Relaxed structures: Fm-3m Cu(110) on Cmcm VB(010)

6 cells of Cu(110) on 6 of VB(010), with [1-1-1] along [100]; the film is strained by +1.4% and −1.9% in the plane and +0.5% along its normal. The learned potential PET-MAD placed the film on the substrate, for up to three pairs of terminations. DFT then relaxed up to 6 Å on each side of the interface, with the rest of the substrate held and the rest of the film rigid, and the same atoms of each slab alone.

The interface (B36Cu60V36), relaxed in r2SCAN+rVV10:
132
Lattice="0 6.0616 0 -8.8656 0 0 0 0 38.4" pbc="T T F"
V -6.65 0 7.662
V -3.695 0 7.662
V -0.74 0 7.662
V -6.65 3.031 7.662
V -3.695 3.031 7.662
V -0.74 3.031 7.662
B -8.127 1.512 8.229
B -5.172 1.512 8.229
B -2.217 1.512 8.229
B -8.127 4.543 8.229
B -5.172 4.543 8.229
B -2.217 4.543 8.229
B -6.65 1.516 9.235
B -3.695 1.516 9.235
B -0.74 1.516 9.235
B -6.65 4.547 9.235
B -3.695 4.547 9.235
B -0.74 4.547 9.235
V -8.126 0 9.917
V -5.171 0 9.917
V -2.216 0 9.917
V -8.126 3.031 9.917
V -5.171 3.031 9.917
V -2.216 3.031 9.917
V -6.649 1.516 11.555
V -3.694 1.516 11.555
V -0.739 1.516 11.555
V -6.649 4.547 11.555
V -3.694 4.547 11.555
V -0.739 4.547 11.555
B -8.127 0 12.222
B -5.172 0 12.222
B -2.216 0 12.222
B -8.127 3.031 12.222
B -5.172 3.031 12.222
B -2.216 3.031 12.222
B -6.649 0 13.228
B -3.694 0 13.228
B -0.739 0 13.228
B -6.649 3.031 13.228
B -3.694 3.031 13.228
B -0.739 3.031 13.228
V -8.126 1.515 13.897
V -5.171 1.514 13.901
V -2.218 1.515 13.9
V -8.128 4.545 13.898
V -5.171 4.546 13.899
V -2.217 4.546 13.9
V -0.743 0.001 15.547
V -6.645 6.056 15.549
V -6.65 3.021 15.551
V -3.695 3.026 15.552
V -0.744 3.031 15.55
V -3.693 6.059 15.554
B -8.127 1.512 16.212
B -5.168 1.501 16.242
B -2.222 1.518 16.233
B -8.13 4.54 16.226
B -5.17 4.538 16.221
B -2.218 4.548 16.232
B -6.636 1.504 17.205
B -3.702 1.492 17.221
B -0.746 1.534 17.21
B -6.659 4.535 17.196
B -0.739 4.531 17.196
B -3.687 4.563 17.213
V -8.149 0.03 17.866
V -2.165 0.023 17.887
V -8.11 2.988 17.857
V -5.141 3.05 17.89
V -2.287 3.029 17.884
V -5.184 6.003 17.885
Cu -0.72 4.448 19.335
Cu -6.821 4.501 19.334
Cu -3.802 1.27 19.448
Cu -6.473 1.481 19.407
Cu -0.847 1.837 19.437
Cu -3.48 4.683 19.482
Cu -8.243 0.221 20.346
Cu -5.008 3.171 20.395
Cu -1.915 0.145 20.665
Cu -7.92 2.903 20.725
Cu -5.463 5.658 20.778
Cu -2.711 2.621 21.073
Cu -0.991 4.035 21.611
Cu -3.378 5.071 22.041
Cu -4.689 1.367 22.055
Cu -0.473 1.494 22.119
Cu -7.649 5.216 22.235
Cu -6.186 3.353 22.325
Cu -6.997 1.28 23.254
Cu -2.591 1.258 23.278
Cu -8.419 3.308 23.437
Cu -3.989 3.271 23.396
Cu -5.446 5.395 23.364
Cu -1.052 5.447 23.415
Cu -1.792 3.321 24.54
Cu -4.766 1.307 24.618
Cu -0.319 1.324 24.637
Cu -3.267 5.338 24.607
Cu -6.22 3.327 24.692
Cu -7.69 5.366 24.661
Cu -6.964 1.31 25.887
Cu -2.531 1.31 25.887
Cu -8.442 3.331 25.887
Cu -4.009 3.331 25.887
Cu -5.487 5.351 25.887
Cu -1.054 5.351 25.887
Cu -4.749 1.311 27.128
Cu -0.316 1.311 27.128
Cu -6.227 3.332 27.128
Cu -1.794 3.332 27.128
Cu -7.704 5.352 27.128
Cu -3.271 5.352 27.128
Cu -6.963 1.31 28.368
Cu -2.53 1.31 28.368
Cu -8.441 3.33 28.368
Cu -4.008 3.33 28.368
Cu -5.486 5.351 28.368
Cu -1.053 5.351 28.368
Cu -4.75 1.308 29.662
Cu -0.317 1.308 29.662
Cu -6.227 3.328 29.662
Cu -1.794 3.328 29.662
Cu -7.705 5.349 29.662
Cu -3.272 5.349 29.662
Cu -6.968 1.308 30.802
Cu -2.535 1.308 30.802
Cu -8.445 3.328 30.802
Cu -4.013 3.328 30.802
Cu -5.49 5.349 30.802
Cu -1.057 5.349 30.802

The strained slab of Fm-3m Cu(110) alone (Cu60), relaxed in r2SCAN+rVV10:
60
Lattice="0 6.0616 0 -8.8656 0 0 0 0 25.6" pbc="T T F"
Cu -4.765 1.287 7.258
Cu -0.333 1.287 7.258
Cu -6.24 3.311 7.259
Cu -1.812 3.307 7.259
Cu -7.717 5.331 7.258
Cu -3.288 5.329 7.26
Cu -6.977 1.288 8.393
Cu -2.545 1.284 8.397
Cu -8.457 3.308 8.393
Cu -4.022 3.305 8.394
Cu -5.499 5.328 8.4
Cu -1.066 5.325 8.395
Cu -4.757 1.284 9.695
Cu -0.322 1.286 9.694
Cu -6.236 3.305 9.697
Cu -1.802 3.303 9.697
Cu -7.711 5.326 9.695
Cu -3.277 5.324 9.696
Cu -6.974 1.284 10.929
Cu -2.541 1.284 10.93
Cu -8.451 3.306 10.93
Cu -4.021 3.306 10.928
Cu -5.494 5.327 10.931
Cu -1.06 5.326 10.927
Cu -4.756 1.285 12.178
Cu -0.326 1.284 12.176
Cu -6.235 3.303 12.176
Cu -1.803 3.306 12.177
Cu -7.711 5.326 12.179
Cu -3.278 5.325 12.178
Cu -6.973 1.284 13.426
Cu -2.54 1.284 13.426
Cu -8.45 3.304 13.426
Cu -4.018 3.304 13.426
Cu -5.495 5.325 13.426
Cu -1.062 5.325 13.426
Cu -4.758 1.284 14.668
Cu -0.325 1.284 14.668
Cu -6.235 3.305 14.668
Cu -1.803 3.305 14.668
Cu -7.713 5.326 14.668
Cu -3.28 5.326 14.668
Cu -6.972 1.283 15.908
Cu -2.539 1.283 15.908
Cu -8.45 3.304 15.908
Cu -4.017 3.304 15.908
Cu -5.494 5.324 15.908
Cu -1.062 5.324 15.908
Cu -4.758 1.281 17.202
Cu -0.326 1.281 17.202
Cu -6.236 3.302 17.202
Cu -1.803 3.302 17.202
Cu -7.713 5.322 17.202
Cu -3.281 5.322 17.202
Cu -6.977 1.281 18.342
Cu -2.544 1.281 18.342
Cu -8.454 3.302 18.342
Cu -4.021 3.302 18.342
Cu -5.499 5.322 18.342
Cu -1.066 5.322 18.342

The interface (B36Cu60V36), relaxed in r2SCAN+rVV10:
132
Lattice="0 6.0616 0 -8.8656 0 0 0 0 38.4" pbc="T T F"
B -6.646 3.029 7.535
B -3.691 3.029 7.535
B -0.736 3.029 7.535
B -6.646 6.059 7.535
B -3.691 6.059 7.535
B -0.736 6.059 7.535
V -8.125 1.515 7.884
V -5.17 1.515 7.884
V -2.214 1.515 7.884
V -8.125 4.546 7.884
V -5.17 4.546 7.884
V -2.214 4.546 7.884
V -6.649 3.03 9.642
V -3.693 3.03 9.642
V -0.738 3.03 9.642
V -6.649 6.061 9.642
V -3.693 6.061 9.642
V -0.738 6.061 9.642
B -8.127 1.514 10.264
B -5.171 1.514 10.264
B -2.216 1.514 10.264
B -8.127 4.545 10.264
B -5.171 4.545 10.264
B -2.216 4.545 10.264
B -6.649 1.515 11.293
B -3.694 1.515 11.293
B -0.739 1.515 11.293
B -6.649 4.546 11.293
B -3.694 4.546 11.293
B -0.739 4.546 11.293
V -8.127 0 11.967
V -5.171 0 11.967
V -2.216 0 11.967
V -8.127 3.031 11.967
V -5.171 3.031 11.967
V -2.216 3.031 11.967
V -6.644 1.516 13.595
V -3.694 1.516 13.608
V -0.744 1.515 13.595
V -6.641 4.547 13.594
V -3.694 4.546 13.609
V -0.748 4.545 13.594
B -8.123 3.048 14.248
B -8.131 6.045 14.248
B -5.165 0.006 14.281
B -2.219 0.001 14.284
B -5.169 3.031 14.284
B -2.224 3.025 14.281
B -3.694 0.001 15.323
B -6.646 3.037 15.306
B -3.695 3.03 15.323
B -0.742 3.034 15.281
B -6.646 6.059 15.282
B -0.742 6.056 15.306
V -8.127 1.516 15.848
V -8.127 4.546 15.95
V -5.171 1.527 15.99
V -2.218 1.505 15.99
V -2.212 4.542 15.962
V -5.176 4.551 15.961
V -6.664 0.065 17.548
V -0.725 2.966 17.548
V -6.681 3.043 17.647
V -0.709 6.05 17.647
V -3.682 3.056 17.655
V -3.707 6.038 17.655
B -8.127 1.516 17.887
B -8.129 4.546 18.174
B -2.18 4.492 18.176
B -5.209 4.602 18.175
B -5.195 1.545 18.282
B -2.195 1.487 18.282
Cu -8.142 1.523 19.8
Cu -3.697 1.518 19.762
Cu -5.215 3.338 19.775
Cu -0.602 3.905 19.758
Cu -6.797 5.19 19.757
Cu -2.177 5.761 19.774
Cu -5.965 1.351 20.882
Cu -1.442 1.685 20.896
Cu -2.911 3.618 20.853
Cu -4.488 5.484 20.852
Cu -7.417 3.418 21.121
Cu -8.847 5.68 21.12
Cu -3.703 1.52 22.174
Cu -5.166 3.496 22.209
Cu -2.236 5.606 22.21
Cu -8.134 1.52 22.33
Cu -0.75 3.592 22.256
Cu -6.651 5.51 22.255
Cu -2.963 3.545 23.443
Cu -4.439 5.557 23.444
Cu -5.906 1.511 23.47
Cu -1.498 1.53 23.473
Cu -7.392 3.544 23.557
Cu -0.011 5.559 23.557
Cu -3.702 1.521 24.719
Cu -5.163 3.542 24.729
Cu -2.241 5.561 24.73
Cu -8.134 1.521 24.77
Cu -0.765 3.533 24.754
Cu -6.639 5.571 24.754
Cu -5.918 1.521 26.005
Cu -1.486 1.521 26.005
Cu -7.396 3.541 26.005
Cu -2.963 3.541 26.005
Cu -4.441 5.562 26.005
Cu -0.008 5.562 26.005
Cu -8.136 1.521 27.246
Cu -3.703 1.521 27.246
Cu -5.181 3.542 27.246
Cu -0.748 3.542 27.246
Cu -6.659 5.563 27.246
Cu -2.226 5.563 27.246
Cu -5.918 1.52 28.486
Cu -1.485 1.52 28.486
Cu -7.395 3.541 28.486
Cu -2.962 3.541 28.486
Cu -4.44 5.561 28.486
Cu -0.007 5.561 28.486
Cu -8.137 1.518 29.78
Cu -3.704 1.518 29.78
Cu -5.181 3.539 29.78
Cu -0.749 3.539 29.78
Cu -6.659 5.559 29.78
Cu -2.226 5.559 29.78
Cu -5.922 1.518 30.92
Cu -1.489 1.518 30.92
Cu -7.4 3.539 30.92
Cu -2.967 3.539 30.92
Cu -4.445 5.559 30.92
Cu -0.012 5.559 30.92
